Relaxed structures from a DFT study of an adlayer of CH3C on Al/Sc-terminated Al3Sc(111)

They can include metastable forms and reference structures, such as a clean host or a free molecule. Learned potentials proposed many of the starting structures, and made any amorphous part.

A slab (Al48C16H24Sc16), relaxed in rev-vdW-DF2 with the first 32 atoms held:
104
Lattice="11.5808 0 0 -5.7904 10.0292 0 0 0 25" pbc="T T F"
Sc 0 0 6
Al 2.895 0 6
Sc 5.79 0 6
Al 8.686 0 6
Al -1.448 2.507 6
Al 1.448 2.507 6
Al 4.343 2.507 6
Al 7.238 2.507 6
Sc -2.895 5.015 6
Al 0 5.015 6
Sc 2.895 5.015 6
Al 5.79 5.015 6
Al -4.343 7.522 6
Al -1.448 7.522 6
Al 1.448 7.522 6
Al 4.343 7.522 6
Al 1.448 0.836 8.364
Al 4.343 0.836 8.364
Al 7.238 0.836 8.364
Al 10.133 0.836 8.364
Sc 0 3.343 8.364
Al 2.895 3.343 8.364
Sc 5.79 3.343 8.364
Al 8.686 3.343 8.364
Al -1.448 5.85 8.364
Al 1.448 5.85 8.364
Al 4.343 5.85 8.364
Al 7.238 5.85 8.364
Sc -2.895 8.358 8.364
Al 0 8.358 8.364
Sc 2.895 8.358 8.364
Al 5.79 8.358 8.364
Al 5.801 1.627 10.678
Sc 8.724 1.637 10.686
Sc 2.879 1.736 10.686
Al -1.49 4.227 10.668
Al 2.905 6.642 10.678
Sc 5.829 6.652 10.686
Sc -0.016 6.751 10.686
Al -4.385 9.241 10.668
Al 1.416 4.197 10.819
Al 7.23 4.155 10.819
Al -1.479 9.211 10.819
Al 4.335 9.17 10.818
Al -0.029 1.748 10.938
Al 4.381 4.131 10.928
Al -2.925 6.762 10.938
Al 1.486 9.146 10.928
Al 2.823 0.216 12.876
Al 7.38 2.348 12.875
Al -0.073 5.231 12.875
Al 4.485 7.364 12.875
Sc 5.67 0.195 13.301
Sc 8.788 4.825 13.301
Sc 2.774 5.21 13.301
Sc 5.894 9.839 13.299
Al 9.967 2.136 13.386
Al 3.933 2.56 13.391
Al 7.072 7.151 13.387
Al 1.039 7.575 13.389
Al 0.987 2.88 13.496
Al 5.875 4.447 13.493
Al -1.907 7.893 13.493
Al 2.981 9.462 13.495
C -0.827 3.849 14.048
C -3.72 8.863 14.049
C 5.809 2.391 14.052
C 2.914 7.407 14.052
C 10.028 0.52 14.549
C -0.337 8.432 14.549
C 2.558 3.418 14.55
C 7.129 5.535 14.551
C 6.054 1.975 15.511
C -1.076 4.272 15.505
C 3.161 6.992 15.512
C -3.955 9.281 15.51
H 6.105 0.86 15.627
H -2.016 4.875 15.614
H 3.212 5.878 15.63
H -4.896 9.88 15.631
H 7.017 2.342 15.909
H -0.279 4.921 15.909
H 4.123 7.362 15.909
H -3.155 9.931 15.907
C 9.919 0.626 16.071
C 2.589 3.268 16.072
C 7.008 5.639 16.072
C -0.302 8.276 16.071
H 5.256 2.295 16.2
H -1.205 3.422 16.194
H 2.363 7.314 16.201
H -4.072 8.427 16.198
H 9.059 1.231 16.417
H 2.69 2.221 16.417
H 6.156 6.259 16.412
H -0.192 7.228 16.411
H 10.818 1.088 16.522
H 1.671 3.658 16.547
H 3.43 3.823 16.529
H 6.874 4.651 16.547
H 7.911 6.082 16.532
H -1.222 8.657 16.548
H 0.536 8.835 16.528
H 4.019 9.666 16.549

A slab (Al48C16H24Sc16), relaxed in rev-vdW-DF2 with the first 32 atoms held:
104
Lattice="11.5808 0 0 -5.7904 10.0292 0 0 0 25" pbc="T T F"
Sc 0 0 6
Al 2.895 0 6
Sc 5.79 0 6
Al 8.686 0 6
Al -1.448 2.507 6
Al 1.448 2.507 6
Al 4.343 2.507 6
Al 7.238 2.507 6
Sc -2.895 5.015 6
Al 0 5.015 6
Sc 2.895 5.015 6
Al 5.79 5.015 6
Al -4.343 7.522 6
Al -1.448 7.522 6
Al 1.448 7.522 6
Al 4.343 7.522 6
Al 1.448 0.836 8.364
Al 4.343 0.836 8.364
Al 7.238 0.836 8.364
Al 10.133 0.836 8.364
Sc 0 3.343 8.364
Al 2.895 3.343 8.364
Sc 5.79 3.343 8.364
Al 8.686 3.343 8.364
Al -1.448 5.85 8.364
Al 1.448 5.85 8.364
Al 4.343 5.85 8.364
Al 7.238 5.85 8.364
Sc -2.895 8.358 8.364
Al 0 8.358 8.364
Sc 2.895 8.358 8.364
Al 5.79 8.358 8.364
Al 0.017 1.635 10.675
Sc 2.932 1.631 10.676
Sc 8.673 1.737 10.676
Al 4.291 4.22 10.683
Al -2.885 6.658 10.71
Sc 0.012 6.681 10.716
Sc 5.78 6.746 10.694
Al 1.414 9.244 10.661
Al 1.429 4.165 10.787
Al 7.169 4.193 10.809
Al -1.443 9.151 10.843
Al 4.339 9.203 10.802
Al 5.764 1.757 10.935
Al -1.446 4.151 10.885
Al 2.872 6.736 10.854
Al -4.284 9.142 10.933
Al 8.695 0.205 12.839
Al 1.591 2.375 12.862
Al 5.646 5.268 12.923
Sc 8.494 5.153 13.221
Al 1.475 7.293 13.215
Sc -0.052 0.192 13.287
Al 0.019 4.397 13.322
Sc 2.916 4.87 13.279
Sc 0.169 9.867 13.257
Al 4.139 2.121 13.367
Al 9.699 2.52 13.408
Al -0.998 6.976 13.379
Al 6.92 7.559 13.399
Al -2.635 9.29 13.445
Al 6.696 2.896 13.508
Al 4.001 7.875 13.496
C 0.014 2.412 14.052
C 4.852 3.87 14.061
C -2.79 7.301 14.145
C 2.158 8.931 14.055
C 0.661 5.908 14.395
C 4.262 0.491 14.503
C 8.304 3.387 14.517
C 5.56 8.456 14.557
C 0.265 2.106 15.541
C 4.482 4.279 15.491
H 3.513 4.864 15.535
C 1.924 9.312 15.519
H 0.378 1.01 15.723
C -2.845 7.149 15.694
H 0.93 9.802 15.671
H 8.455 0.012 15.894
H 1.197 2.561 15.926
C 0.7 5.862 15.933
C 4.199 0.582 16.029
C 8.338 3.397 16.047
H 5.21 4.961 15.965
H -3.31 6.192 16.005
C 5.496 8.317 16.08
H -0.56 2.428 16.197
H 4.311 3.429 16.171
H -1.847 7.174 16.161
H -3.439 7.941 16.175
H 1.924 8.447 16.202
H 0.045 5.075 16.347
H 1.711 5.665 16.332
H 3.261 1.034 16.408
H 5.024 1.193 16.443
H 9.152 4.031 16.446
H 0.375 6.81 16.393
H 5.713 7.296 16.447
H 8.485 2.394 16.491
H 7.401 3.79 16.483
H 4.5 8.582 16.475
H -1.512 9.622 16.513
H 6.214 8.982 16.595

A slab (Al48C16H24Sc16), relaxed in rev-vdW-DF2 with the first 32 atoms held:
104
Lattice="11.5808 0 0 -5.7904 10.0292 0 0 0 25" pbc="T T F"
Sc 0 0 6
Al 2.895 0 6
Sc 5.79 0 6
Al 8.686 0 6
Al -1.448 2.507 6
Al 1.448 2.507 6
Al 4.343 2.507 6
Al 7.238 2.507 6
Sc -2.895 5.015 6
Al 0 5.015 6
Sc 2.895 5.015 6
Al 5.79 5.015 6
Al -4.343 7.522 6
Al -1.448 7.522 6
Al 1.448 7.522 6
Al 4.343 7.522 6
Al 1.448 0.836 8.364
Al 4.343 0.836 8.364
Al 7.238 0.836 8.364
Al 10.133 0.836 8.364
Sc 0 3.343 8.364
Al 2.895 3.343 8.364
Sc 5.79 3.343 8.364
Al 8.686 3.343 8.364
Al -1.448 5.85 8.364
Al 1.448 5.85 8.364
Al 4.343 5.85 8.364
Al 7.238 5.85 8.364
Sc -2.895 8.358 8.364
Al 0 8.358 8.364
Sc 2.895 8.358 8.364
Al 5.79 8.358 8.364
Sc 2.874 1.725 10.688
Sc 8.684 1.654 10.734
Al 4.371 4.149 10.715
Al -1.452 4.211 10.689
Sc -0.021 6.741 10.687
Sc 5.788 6.668 10.732
Al -4.347 9.225 10.688
Al 1.477 9.164 10.716
Al 5.781 1.649 10.778
Al 1.407 4.212 10.79
Al 7.222 4.151 10.789
Al 2.886 6.663 10.777
Al -1.487 9.227 10.788
Al 4.326 9.166 10.79
Al -0.039 1.698 10.851
Al -2.934 6.712 10.851
Al 7.345 2.263 13.129
Al 4.45 7.277 13.127
Al 2.857 0.462 13.212
Al 0.962 2.817 13.169
Sc 3.003 4.74 13.221
Al 5.869 4.784 13.181
Sc 8.822 4.753 13.2
Al -0.037 5.474 13.208
Al -1.933 7.833 13.165
Sc 0.107 9.755 13.22
Al 2.974 9.798 13.187
Sc 5.929 9.766 13.195
Al 4.604 2.437 13.342
Al 1.709 7.452 13.337
Al 10.019 2.154 13.385
Al 7.125 7.169 13.382
C 2.702 2.423 14.059
C -0.682 3.825 14.092
C -0.194 7.436 14.054
C -3.575 8.839 14.093
C 10.134 0.475 14.447
C 6.041 1.513 14.411
C 7.235 5.487 14.448
C 3.145 6.529 14.41
C 2.669 2.507 15.612
C -0.714 3.894 15.643
C -0.227 7.516 15.608
C -3.595 8.901 15.644
C 6.164 1.681 15.923
C 3.26 6.701 15.922
C 10.075 0.374 15.969
H 1.719 2.139 16.036
H 2.786 3.55 15.974
H -1.653 4.349 16.014
C 7.138 5.406 15.969
H -1.175 7.142 16.029
H -0.116 8.558 15.971
H -4.54 9.333 16.027
H 3.476 1.929 16.089
H -0.651 2.901 16.116
H 0.107 4.501 16.062
H 0.583 6.941 16.083
H -3.504 7.908 16.112
H -2.782 9.523 16.058
H 7.219 1.736 16.244
H 5.67 2.588 16.314
H 6.772 4.421 16.3
H 4.313 6.738 16.251
H 2.778 7.618 16.305
H 4.007 9.39 16.3
H 11.051 0.595 16.442
H 9.348 1.065 16.434
H 6.458 6.156 16.413
H 5.717 0.829 16.471
H 8.118 5.551 16.464
H 2.793 5.859 16.469

A slab (Al48C18H27Sc16), relaxed in rev-vdW-DF2 with the first 32 atoms held:
109
Lattice="11.5808 0 0 -5.7904 10.0292 0 0 0 25" pbc="T T F"
Sc 0 0 6
Al 2.895 0 6
Sc 5.79 0 6
Al 8.686 0 6
Al -1.448 2.507 6
Al 1.448 2.507 6
Al 4.343 2.507 6
Al 7.238 2.507 6
Sc -2.895 5.015 6
Al 0 5.015 6
Sc 2.895 5.015 6
Al 5.79 5.015 6
Al -4.343 7.522 6
Al -1.448 7.522 6
Al 1.448 7.522 6
Al 4.343 7.522 6
Al 1.448 0.836 8.364
Al 4.343 0.836 8.364
Al 7.238 0.836 8.364
Al 10.133 0.836 8.364
Sc 0 3.343 8.364
Al 2.895 3.343 8.364
Sc 5.79 3.343 8.364
Al 8.686 3.343 8.364
Al -1.448 5.85 8.364
Al 1.448 5.85 8.364
Al 4.343 5.85 8.364
Al 7.238 5.85 8.364
Sc -2.895 8.358 8.364
Al 0 8.358 8.364
Sc 2.895 8.358 8.364
Al 5.79 8.358 8.364
Al 1.471 9.202 10.635
Al -0.034 1.68 10.705
Sc 2.894 1.7 10.666
Sc 8.676 1.7 10.707
Al 2.908 6.704 10.713
Al -4.375 9.167 10.661
Al 5.788 1.615 10.775
Al -1.427 4.219 10.833
Al 1.438 4.179 10.782
Al 4.343 4.212 10.773
Al 7.205 4.178 10.771
Al -2.9 6.728 10.844
Sc 5.808 6.703 10.821
Al -1.467 9.204 10.765
Al 4.262 9.152 10.751
Sc 0.014 6.775 10.974
Al -3.146 9.838 12.932
Al 1.388 2.102 12.985
Sc 5.69 9.902 13.026
Al 0.058 5.045 13.102
Al 4.377 1.683 13.178
Al -1.173 2.696 13.231
Al 6.864 2.682 13.151
Al 2.093 7.195 13.194
Sc 8.504 4.935 13.271
Al 5.342 5.239 13.28
Sc 0.422 9.385 13.271
Al 8.723 0.72 13.374
Sc 2.916 4.238 13.43
Al -1.733 7.681 13.529
C 0.155 7.014 13.638
Al 7.008 7.407 13.761
C 5.099 3.323 14.095
C 8.607 2.725 14.209
C 0.731 3.553 14.198
C 3.586 6.135 14.198
C -1.557 9.845 14.18
C 2.44 9.045 14.278
Al 4.138 7.995 14.418
C -2.959 6.605 14.615
C 5.861 8.583 14.81
H 0.354 0.752 14.944
C 0.072 6.683 15.191
H -0.641 5.872 15.421
H 0.661 9.615 15.528
C 5.308 3.139 15.626
H 1.038 6.387 15.617
C 1.74 9.317 15.635
C -5.508 9.833 15.601
C 8.707 2.869 15.746
C 0.666 3.322 15.723
H 2.91 4.61 15.725
C 3.386 5.62 15.651
C -1.933 10 15.669
H -0.281 7.547 15.78
H 3.259 0.882 15.865
H 5.802 2.18 15.864
H -0.11 2.6 16.022
H -2.539 9.153 16.027
H 1.611 2.905 16.12
H 5.925 3.934 16.078
H 9.024 3.884 16.054
C -3.134 6.632 16.141
H 7.981 0.137 16.174
H 9.456 2.181 16.179
H 4.359 3.119 16.19
H 4.34 5.528 16.192
H -4.559 9.88 16.156
H 4.732 0.031 16.342
H 11.044 0.04 16.304
H 7.763 2.664 16.268
H 0.461 4.243 16.291
H 2.732 6.254 16.275
H 1.721 8.463 16.331
H 8.014 5.685 16.518
H -3.822 7.422 16.492
H -2.185 6.774 16.69

A slab (Al48C18H27Sc16), relaxed in rev-vdW-DF2 with the first 32 atoms held:
109
Lattice="11.5808 0 0 -5.7904 10.0292 0 0 0 25" pbc="T T F"
Sc 0 0 6
Al 2.895 0 6
Sc 5.79 0 6
Al 8.686 0 6
Al -1.448 2.507 6
Al 1.448 2.507 6
Al 4.343 2.507 6
Al 7.238 2.507 6
Sc -2.895 5.015 6
Al 0 5.015 6
Sc 2.895 5.015 6
Al 5.79 5.015 6
Al -4.343 7.522 6
Al -1.448 7.522 6
Al 1.448 7.522 6
Al 4.343 7.522 6
Al 1.448 0.836 8.364
Al 4.343 0.836 8.364
Al 7.238 0.836 8.364
Al 10.133 0.836 8.364
Sc 0 3.343 8.364
Al 2.895 3.343 8.364
Sc 5.79 3.343 8.364
Al 8.686 3.343 8.364
Al -1.448 5.85 8.364
Al 1.448 5.85 8.364
Al 4.343 5.85 8.364
Al 7.238 5.85 8.364
Sc -2.895 8.358 8.364
Al 0 8.358 8.364
Sc 2.895 8.358 8.364
Al 5.79 8.358 8.364
Al 5.813 1.693 10.592
Al -4.338 9.255 10.644
Sc 8.679 1.538 10.729
Sc 2.905 1.749 10.676
Al -1.57 4.168 10.661
Al 2.857 6.653 10.714
Sc 5.799 6.692 10.653
Al -0.038 1.689 10.807
Al 1.387 4.17 10.779
Al 7.252 4.18 10.773
Al -2.925 6.759 10.751
Al -1.43 9.204 10.843
Al 4.345 4.193 10.863
Al 1.455 9.094 10.904
Al 4.361 9.13 10.865
Sc -0.099 6.642 11.047
Al 3.104 0.377 12.934
Al 7.823 2.849 13.046
Al -0.42 4.463 13.003
Al -4.321 7.585 12.975
Al 1.421 2.561 13.148
Sc 6.042 0.616 13.159
Al 5.896 4.68 13.188
Sc 2.579 5.223 13.228
Al 4.696 7.164 13.227
Sc -5.443 9.939 13.283
Al 10.228 1.944 13.366
Al 4.149 2.741 13.358
Sc -2.808 5.534 13.431
Al 3.175 9.432 13.441
Al 1.067 7.791 13.521
C -0.546 6.367 13.714
Al -1.494 8.208 13.68
C 6.061 2.792 14.012
C 9.463 3.622 14.031
C 2.928 7.38 14.118
C -3.384 8.949 14.068
C 6.385 6.279 14.221
C 2.665 3.464 14.461
C 10.268 0.341 14.57
C 0.034 9.145 14.598
C -0.04 6.095 15.199
H 0.378 5.079 15.338
C -2.268 3.957 15.517
C -3.694 9.34 15.523
C 6.084 2.716 15.565
H 0.747 6.778 15.56
H -4.704 9.809 15.635
H -2.63 5.006 15.703
C 3.103 7.357 15.666
C 6.347 6.343 15.762
H 2.81 0.061 15.904
H 6.738 1.903 15.929
H -0.85 6.2 15.937
H 5.087 2.518 15.994
C 2.502 3.338 15.97
H 8.573 3.324 16.024
H 6.444 3.642 16.04
H 4.069 7.78 15.981
C 10.144 0.642 16.063
H -1.327 3.884 16.085
H 3.066 6.33 16.078
H 6.103 7.349 16.135
C 0.037 9.327 16.117
H 5.593 5.662 16.189
H 7.311 6.076 16.235
H 2.331 7.937 16.197
H -3.69 8.493 16.224
H 1.462 3.539 16.295
H 5.073 0.036 16.443
H 9.163 1.056 16.363
H -0.675 1.368 16.407
H 2.75 2.336 16.369
H 3.138 4.055 16.523
H 1.004 9.711 16.49
H -0.171 8.407 16.698
H 4.496 9.766 16.68

A slab (Al48C18H27Sc16), relaxed in rev-vdW-DF2 with the first 32 atoms held:
109
Lattice="11.5808 0 0 -5.7904 10.0292 0 0 0 25" pbc="T T F"
Sc 0 0 6
Al 2.895 0 6
Sc 5.79 0 6
Al 8.686 0 6
Al -1.448 2.507 6
Al 1.448 2.507 6
Al 4.343 2.507 6
Al 7.238 2.507 6
Sc -2.895 5.015 6
Al 0 5.015 6
Sc 2.895 5.015 6
Al 5.79 5.015 6
Al -4.343 7.522 6
Al -1.448 7.522 6
Al 1.448 7.522 6
Al 4.343 7.522 6
Al 1.448 0.836 8.364
Al 4.343 0.836 8.364
Al 7.238 0.836 8.364
Al 10.133 0.836 8.364
Sc 0 3.343 8.364
Al 2.895 3.343 8.364
Sc 5.79 3.343 8.364
Al 8.686 3.343 8.364
Al -1.448 5.85 8.364
Al 1.448 5.85 8.364
Al 4.343 5.85 8.364
Al 7.238 5.85 8.364
Sc -2.895 8.358 8.364
Al 0 8.358 8.364
Sc 2.895 8.358 8.364
Al 5.79 8.358 8.364
Al 5.783 1.652 10.617
Sc 8.716 1.624 10.699
Sc 2.862 1.732 10.66
Sc 0.029 6.702 10.696
Al 2.923 6.668 10.685
Sc 5.84 6.668 10.703
Al -4.36 9.223 10.698
Al -1.467 4.218 10.768
Al 1.39 4.203 10.791
Al 4.317 4.174 10.844
Al 7.224 4.172 10.754
Al -2.902 6.69 10.82
Al -0.033 1.702 10.887
Al -1.501 9.149 10.872
Al 4.371 9.138 10.859
Al 1.469 9.156 10.889
Al 7.343 2.374 12.818
Al 2.826 0.311 12.892
Sc 5.669 0.358 13.155
Al 5.709 4.546 13.195
Sc 2.56 5.313 13.221
Al 4.67 7.217 13.212
Al 3.887 2.657 13.332
Al 0.939 2.951 13.349
Al -0.528 5.551 13.257
Sc -5.647 9.906 13.323
Al 9.931 2.111 13.382
Sc 8.576 4.713 13.385
Al 0.974 7.746 13.363
Al 3.009 9.429 13.427
Al -4.147 7.295 13.454
C 5.8 2.616 14.016
C 2.853 7.433 13.99
C -0.832 3.761 14.108
C -2.219 6.52 14.081
Al -1.783 8.392 14.114
C -3.723 9.113 14.241
C 6.04 6.118 14.332
C 10.005 0.473 14.524
C 2.497 3.491 14.456
C 0.02 8.957 14.687
C 2.755 6.927 15.447
H 0.639 0.259 15.494
C 6.012 2.438 15.541
H 2.836 5.811 15.503
C -2.494 6.065 15.533
C -0.618 3.632 15.646
H 8.587 5.054 15.623
C -4.211 9.677 15.58
H 6.931 1.871 15.77
H -0.01 2.749 15.911
C 5.865 6.053 15.865
H 1.794 7.156 15.929
H 2.308 0.341 16.034
C 9.717 0.518 16.025
H 5.18 1.881 16.007
C 2.646 3.393 15.976
H 6.087 3.394 16.082
H -0.096 4.498 16.085
H -1.581 5.965 16.137
H -3.179 6.741 16.071
H 3.554 7.294 16.108
H -1.565 3.51 16.201
H 4.943 5.534 16.162
C 0.214 8.951 16.206
H 8.941 1.254 16.31
H 3.655 3.698 16.305
H 5.822 7.056 16.325
H -4.454 8.904 16.329
H 2.498 2.372 16.377
H 6.683 5.518 16.37
H 3.568 9.572 16.402
H 1.94 4.038 16.525
H 1.247 9.212 16.49
H 10.606 0.77 16.633
H -0.01 7.985 16.703
H -0.427 9.706 16.696

A slab (Al48C20H30Sc16), relaxed in rev-vdW-DF2 with the first 32 atoms held:
114
Lattice="11.5808 0 0 -5.7904 10.0292 0 0 0 25" pbc="T T F"
Sc 0 0 6
Al 2.895 0 6
Sc 5.79 0 6
Al 8.686 0 6
Al -1.448 2.507 6
Al 1.448 2.507 6
Al 4.343 2.507 6
Al 7.238 2.507 6
Sc -2.895 5.015 6
Al 0 5.015 6
Sc 2.895 5.015 6
Al 5.79 5.015 6
Al -4.343 7.522 6
Al -1.448 7.522 6
Al 1.448 7.522 6
Al 4.343 7.522 6
Al 1.448 0.836 8.364
Al 4.343 0.836 8.364
Al 7.238 0.836 8.364
Al 10.133 0.836 8.364
Sc 0 3.343 8.364
Al 2.895 3.343 8.364
Sc 5.79 3.343 8.364
Al 8.686 3.343 8.364
Al -1.448 5.85 8.364
Al 1.448 5.85 8.364
Al 4.343 5.85 8.364
Al 7.238 5.85 8.364
Sc -2.895 8.358 8.364
Al 0 8.358 8.364
Sc 2.895 8.358 8.364
Al 5.79 8.358 8.364
Al 5.792 1.703 10.573
Al -2.895 6.756 10.566
Al -1.499 4.146 10.719
Al 1.388 4.11 10.743
Al 4.262 9.134 10.728
Sc 8.654 1.619 10.774
Sc 2.933 1.689 10.75
Al 4.358 4.219 10.765
Al 7.258 4.204 10.757
Al 2.89 6.637 10.787
Sc 5.825 6.684 10.772
Al -4.396 9.188 10.808
Al 1.391 9.182 10.768
Al -0.045 1.647 10.854
Al -1.441 9.189 10.852
Sc -0.03 6.601 11.025
Al 7.894 3.028 13.102
Al -0.458 4.528 13.138
Sc -2.683 5.887 13.144
Al 1.656 7.814 13.131
Al -2.995 9.766 13.076
Sc 5.567 0.979 13.214
Al 1.508 2.129 13.159
Al 4.243 3.247 13.254
Sc 2.121 5.054 13.339
Al 4.161 7.049 13.345
Sc 5.277 9.753 13.305
Al 6.044 5.058 13.442
Al 6.994 7.643 13.418
Al -0.867 8.195 13.429
Al 8.289 0.338 13.522
C 0.124 6.422 13.544
C 3.374 1.51 13.797
C 6.136 3.033 14.02
C -2.253 4.053 14.135
Al -1.227 2.377 14.209
C 4.119 5.135 14.16
C -2.72 8.064 14.179
C 0.797 9.327 14.22
C 0.63 3.356 14.351
C 5.436 8.1 14.558
C 9.716 0.682 14.819
C 0.17 6.471 15.131
H -3.208 5.724 15.257
C 3.224 1.45 15.358
C -2.623 4.773 15.438
H 1.135 6.835 15.526
C 6.212 2.988 15.574
H 2.427 4.884 15.566
C 3.532 5.078 15.576
H 0.018 5.48 15.568
H -0.598 7.113 15.598
H 2.32 0.906 15.679
C -2.851 8.285 15.714
H 4.067 0.916 15.831
H 3.169 2.442 15.828
C 0.873 9.405 15.773
H 7.181 2.582 15.913
C 0.475 3.185 15.892
H 5.448 2.347 16.039
C 5.491 7.608 15.991
H -3.724 8.9 15.976
H 6.901 0.39 16.134
H 6.101 3.98 16.054
H 8.271 4.2 16.071
H -1.775 5.076 16.069
H 3.643 6.008 16.149
H 5.875 6.572 16.116
H 0.802 2.195 16.244
H 3.926 4.261 16.202
H 1.646 8.746 16.205
H -1.983 8.803 16.151
C 9.784 0.397 16.318
H -0.57 3.298 16.264
H -2.961 7.343 16.279
H -0.07 9.119 16.267
H 1.044 3.923 16.487
H 4.498 7.634 16.47
H 6.132 8.249 16.618
H 3.526 9.469 16.588
H 10.823 0.343 16.692
H 9.275 1.17 16.928

A slab (Al48C20H30Sc16), relaxed in rev-vdW-DF2 with the first 32 atoms held:
114
Lattice="11.5808 0 0 -5.7904 10.0292 0 0 0 25" pbc="T T F"
Sc 0 0 6
Al 2.895 0 6
Sc 5.79 0 6
Al 8.686 0 6
Al -1.448 2.507 6
Al 1.448 2.507 6
Al 4.343 2.507 6
Al 7.238 2.507 6
Sc -2.895 5.015 6
Al 0 5.015 6
Sc 2.895 5.015 6
Al 5.79 5.015 6
Al -4.343 7.522 6
Al -1.448 7.522 6
Al 1.448 7.522 6
Al 4.343 7.522 6
Al 1.448 0.836 8.364
Al 4.343 0.836 8.364
Al 7.238 0.836 8.364
Al 10.133 0.836 8.364
Sc 0 3.343 8.364
Al 2.895 3.343 8.364
Sc 5.79 3.343 8.364
Al 8.686 3.343 8.364
Al -1.448 5.85 8.364
Al 1.448 5.85 8.364
Al 4.343 5.85 8.364
Al 7.238 5.85 8.364
Sc -2.895 8.358 8.364
Al 0 8.358 8.364
Sc 2.895 8.358 8.364
Al 5.79 8.358 8.364
Al -2.888 6.755 10.543
Al 5.781 1.692 10.588
Sc 2.912 1.675 10.71
Al -1.504 4.141 10.687
Al 1.408 4.118 10.723
Al 7.263 4.208 10.723
Al 1.375 9.196 10.731
Sc 8.662 1.613 10.761
Al 4.354 4.193 10.812
Al 2.908 6.626 10.788
Sc 5.832 6.674 10.804
Al 4.258 9.125 10.796
Al -0.034 1.641 10.856
Al -4.394 9.182 10.858
Al -1.45 9.202 10.88
Sc -0.02 6.603 11.011
Al 7.889 3.059 13.027
Al 1.681 7.859 13.05
Al -0.495 4.528 13.054
Sc -2.672 5.938 13.117
Al 1.59 2.154 13.179
Al -2.966 9.805 13.158
Sc 5.572 1.028 13.288
Sc 2.066 5.116 13.332
Al 4.161 3.263 13.387
Al 5.966 5.071 13.392
Al -0.841 8.225 13.418
Sc 5.293 9.842 13.398
Al 8.32 0.356 13.517
C 0.11 6.432 13.451
Al 4.163 7.047 13.456
Al 6.982 7.664 13.457
C 3.387 1.503 14.009
C 6.139 3.093 13.962
C -2.308 4.084 14.123
Al -1.245 2.434 14.19
C -2.695 8.058 14.187
C 0.84 9.325 14.228
C 0.601 3.381 14.279
C 4.068 5.138 14.272
C 5.461 8.043 14.579
C 9.756 0.727 14.855
C 0.304 6.299 14.999
H -3.274 5.791 15.19
H 1.329 5.949 15.308
C 6.167 2.581 15.411
C 8.782 4.784 15.393
H 5.804 1.527 15.499
H -0.389 5.592 15.465
C 3.147 1.446 15.555
H 0.203 7.237 15.553
C -2.672 8.212 15.736
H 2.228 0.894 15.823
H 7.183 2.528 15.839
C 0.558 3.355 15.835
C 4.084 5.205 15.825
C 1.06 9.248 15.77
H 7.965 4.25 15.897
H 3.054 2.443 16.008
H 3.966 0.939 16.089
H 5.529 3.135 16.116
C 5.448 8.13 16.096
H 1.837 8.517 16.064
H -3.617 8.6 16.144
H -1.891 8.909 16.076
H 7.167 0.179 16.196
H 0.743 2.349 16.239
H -2.032 4.995 16.159
H 3.469 6.039 16.211
H -0.412 3.679 16.265
H 1.313 4.011 16.305
H 3.681 4.294 16.299
H 5.091 5.358 16.252
H -2.472 7.262 16.26
H 0.146 8.974 16.326
C 9.629 0.792 16.386
H 4.432 8.032 16.514
H 5.842 9.092 16.475
H 6.057 7.342 16.577
H 8.958 1.597 16.751
H 3.453 9.888 16.82
H 10.602 0.967 16.877
